Relaxed structures: I4/mcm Mo5Si3(110) on P63/mmc Ho(0001)

4 cells of Mo5Si3(110) on 12 of Ho(0001), with [1-1-1] along [11-20]; the film is strained by +2.4% and −1.6% in the plane and +0.1% along its normal. The learned potential PET-MAD placed the film on the substrate, for up to three pairs of terminations. DFT then relaxed up to 6 Å on each side of the interface, with the rest of the substrate held and the rest of the film rigid, and the same atoms of each slab alone.

The strained slab of I4/mcm Mo5Si3(110) alone (80 Mo and 48 Si atoms), relaxed in r2SCAN+rVV10:
128
Lattice="-7.1894 0 0 0 -18.6786 0 0 0 25.6" pbc="T T F"
Si -3.709 -16.994 6.592
Si -4.608 -14.66 6.579
Si -5.507 -12.325 6.592
Si -6.405 -9.99 6.579
Si -0.115 -7.655 6.592
Si -1.013 -5.321 6.579
Si -1.912 -2.985 6.592
Si -2.811 -0.651 6.579
Si -0.114 -16.995 7.486
Si -1.911 -12.325 7.486
Si -3.709 -7.655 7.486
Si -5.506 -2.986 7.486
Mo -2.259 -15.101 7.557
Mo -6.957 -14.219 7.556
Mo -4.056 -10.431 7.557
Mo -1.565 -9.549 7.556
Mo -5.853 -5.761 7.557
Mo -3.362 -4.88 7.556
Mo -0.461 -1.092 7.557
Mo -5.159 -0.21 7.556
Mo -2.297 -17.821 8.579
Mo -5.121 -16.169 8.579
Mo -4.094 -13.151 8.579
Mo -6.918 -11.499 8.579
Mo -5.892 -8.482 8.579
Mo -1.526 -6.829 8.579
Mo -0.5 -3.812 8.579
Mo -3.324 -2.16 8.579
Si -4.317 -18.541 9.901
Mo -6.863 -18.138 9.891
Mo -0.556 -15.851 9.89
Si -3.101 -15.449 9.902
Si -6.115 -13.871 9.901
Mo -1.471 -13.468 9.891
Mo -2.353 -11.182 9.89
Si -4.899 -10.779 9.902
Si -0.723 -9.201 9.901
Mo -3.268 -8.799 9.891
Mo -4.151 -6.512 9.89
Si -6.696 -6.109 9.902
Si -2.52 -4.532 9.901
Mo -5.066 -4.129 9.891
Mo -5.948 -1.843 9.89
Si -1.304 -1.44 9.902
Mo -2.347 -17.832 11.268
Mo -5.072 -16.157 11.267
Mo -4.144 -13.163 11.268
Mo -6.869 -11.488 11.267
Mo -5.942 -8.493 11.268
Mo -1.477 -6.818 11.267
Mo -0.549 -3.824 11.268
Mo -3.275 -2.148 11.267
Si -0.116 -16.994 12.164
Si -1.913 -12.324 12.164
Si -3.71 -7.654 12.164
Si -5.508 -2.985 12.164
Mo -2.262 -15.122 12.289
Mo -6.953 -14.199 12.287
Mo -4.06 -10.452 12.289
Mo -1.561 -9.53 12.287
Mo -5.857 -5.782 12.289
Mo -3.358 -4.86 12.287
Mo -0.465 -1.113 12.289
Mo -5.155 -0.19 12.287
Si -3.711 -16.994 13.299
Si -4.61 -14.659 13.3
Si -5.509 -12.325 13.299
Si -6.407 -9.989 13.3
Si -0.117 -7.655 13.299
Si -1.015 -5.319 13.3
Si -1.914 -2.985 13.299
Si -2.812 -0.65 13.3
Mo -1.369 -17.458 14.312
Mo -6.05 -16.532 14.312
Mo -3.166 -12.789 14.312
Mo -0.658 -11.863 14.312
Mo -4.963 -8.119 14.312
Mo -2.455 -7.193 14.312
Mo -6.761 -3.449 14.312
Mo -4.253 -2.523 14.312
Si -1.014 -14.656 14.402
Si -2.811 -9.987 14.402
Si -4.609 -5.317 14.402
Si -6.406 -0.647 14.402
Mo -4.184 -18.505 15.344
Mo -3.233 -15.485 15.34
Mo -5.982 -13.835 15.344
Mo -5.031 -10.815 15.34
Mo -0.59 -9.165 15.344
Mo -6.828 -6.145 15.34
Mo -2.387 -4.495 15.344
Mo -1.436 -1.476 15.34
Mo -6.846 -18.18 16.688
Si -2.226 -17.799 16.677
Si -5.191 -16.188 16.676
Mo -0.575 -15.809 16.685
Mo -1.454 -13.51 16.688
Si -4.024 -13.129 16.677
Si -6.988 -11.518 16.676
Mo -2.372 -11.139 16.685
Mo -3.251 -8.84 16.688
Si -5.821 -8.459 16.677
Si -1.596 -6.848 16.676
Mo -4.169 -6.469 16.685
Mo -5.048 -4.171 16.688
Si -0.429 -3.79 16.677
Si -3.393 -2.179 16.676
Mo -5.967 -1.8 16.685
Mo -4.217 -18.512 18.029
Mo -3.195 -15.484 18.029
Mo -6.014 -13.842 18.029
Mo -4.992 -10.814 18.029
Mo -0.622 -9.172 18.029
Mo -6.789 -6.145 18.029
Mo -2.42 -4.503 18.029
Mo -1.397 -1.475 18.029
Mo -1.243 -17.434 18.892
Mo -6.173 -16.567 18.887
Mo -3.041 -12.764 18.892
Mo -0.781 -11.898 18.887
Mo -4.838 -8.095 18.892
Mo -2.578 -7.228 18.887
Mo -6.635 -3.425 18.892
Mo -4.375 -2.558 18.887
Si -1.008 -14.668 19.092
Si -2.805 -9.998 19.092
Si -4.602 -5.329 19.092
Si -6.399 -0.659 19.092
